Relaxed point defects in Mg11As4Se5 (C2/m)

Each is one defect in a periodic cell, named by the atoms that it adds and removes. Nearby atoms may have rearranged, and its site needn't be the most stable one. Unless it was free, the lattice is the bulk crystal's, which may come from another functional.

One Se vacancy (As24Mg66Se29), relaxed in r2SCAN:
119
Lattice="0.6902 -4.307 -8.6008 0.6902 -17.2279 -8.6008 -27.0514 6.4605 -0.0075" pbc="T T T"
Mg -12.383 -17.228 -16.143
Mg -9.121 -17.228 -15.881
Mg -3.324 -17.221 -15.413
As -1.695 -19.384 -15.284
Mg -0.115 -17.232 -15.169
Se -22.591 -12.879 -14.819
Se -16.999 -12.913 -14.347
Mg -15.567 -15.074 -14.234
Mg -12.299 -15.074 -13.971
As -10.891 -12.922 -13.856
Mg -6.408 -15.074 -13.506
Se -4.967 -17.227 -13.397
Se -4.966 -12.92 -13.401
Mg -24.165 -8.606 -13.17
Mg -24.328 -12.941 -12.967
As -25.921 -10.751 -12.972
Mg -0.522 -15.08 -12.842
Se -20.07 -10.727 -12.471
Mg -18.624 -12.892 -12.328
Mg -18.592 -8.613 -12.307
As -14.134 -15.074 -11.957
As -14.136 -10.767 -11.949
Mg -12.728 -12.92 -11.842
Mg -12.726 -8.615 -11.841
Mg -9.458 -12.921 -11.579
Mg -9.456 -8.614 -11.579
Se -8.011 -15.074 -11.463
Se -8.011 -10.768 -11.464
Mg -3.736 -17.223 -11.118
Mg -3.739 -12.921 -11.12
Mg -3.736 -8.62 -11.123
Se -2.305 -15.07 -11.016
Se -2.307 -10.773 -10.994
Mg -24.84 -10.747 -10.69
Mg -24.846 -6.461 -10.651
As -23.232 -8.611 -10.608
Mg -21.637 -10.76 -10.403
Mg -21.634 -6.46 -10.393
As -23.246 -4.311 -10.435
Se -17.368 -12.921 -10.05
Se -17.348 -4.317 -10.064
Se -17.351 -8.604 -10.033
Mg -15.917 -10.769 -9.923
Mg -15.897 -6.46 -9.932
Mg -12.644 -10.768 -9.671
Mg -12.633 -6.46 -9.671
As -11.237 -12.921 -9.56
As -11.234 -8.617 -9.559
As -11.234 -4.304 -9.56
Mg -6.756 -15.074 -9.189
Mg -6.755 -10.768 -9.191
Mg -6.754 -6.461 -9.191
Se -5.315 -12.922 -9.065
Se -5.314 -8.615 -9.069
Se -5.315 -4.306 -9.066
Mg -0.884 -15.062 -8.907
Mg -0.838 -10.762 -8.907
Mg -0.878 -6.477 -8.905
As -26.328 -10.764 -8.621
As -26.276 -6.446 -8.561
As -26.277 -2.17 -8.531
Mg -24.695 -8.623 -8.323
Mg -24.704 0.02 -8.281
Se -20.355 -10.767 -8.148
Se -20.421 -6.421 -8.102
Mg -24.576 -4.315 -8.056
Se -20.422 -2.194 -8.092
Mg -18.971 -8.584 -7.998
Mg -18.936 -4.308 -8.018
Mg -18.971 -0.03 -8.002
As -14.478 -10.767 -7.653
As -14.471 -6.46 -7.655
As -14.479 -2.154 -7.66
Mg -13.07 -8.615 -7.542
Mg -13.07 -4.305 -7.543
Mg -9.81 -8.615 -7.279
Mg -9.81 -4.307 -7.28
Se -8.372 -10.768 -7.164
Se -8.373 -6.461 -7.166
Se -8.373 -2.153 -7.163
Mg -4.014 -8.621 -6.817
Mg -4.014 -4.307 -6.814
As -2.376 -10.768 -6.683
As -2.385 -6.458 -6.684
Mg -0.776 -4.307 -6.555
Mg -0.807 -8.61 -6.546
Se -23.285 -0.042 -6.176
Mg -22.096 -6.25 -6.106
Mg -22.098 -2.365 -6.097
Mg -21.902 2.153 -6.086
Se -17.689 -0.008 -5.75
Se -17.677 -4.307 -5.747
Mg -16.243 -6.459 -5.632
Mg -16.243 -2.155 -5.633
Mg -12.985 -6.46 -5.369
Mg -12.985 -2.153 -5.371
As -11.58 -4.307 -5.256
As -11.581 0.001 -5.257
Mg -7.099 -6.461 -4.908
Mg -7.097 -2.153 -4.905
Se -5.658 -4.308 -4.799
As -26.616 -2.169 -4.34
Mg -25.017 0.009 -4.324
As -26.676 2.149 -4.29
Mg -1.258 -6.473 -4.249
Mg -1.252 -2.137 -4.25
Se -20.761 -2.193 -3.861
Se -20.704 2.153 -3.804
Mg -19.313 -0.03 -3.731
As -14.817 -2.154 -3.353
Mg -13.416 0.001 -3.241
Mg -10.146 0.001 -2.98
Se -8.702 -2.153 -2.863
Se -3.005 -2.154 -2.405
Mg -25.537 2.133 -2.011
As -23.937 4.307 -1.922
Mg -22.329 2.146 -1.782
Mg -16.606 2.155 -1.344
Mg -13.334 2.154 -1.072
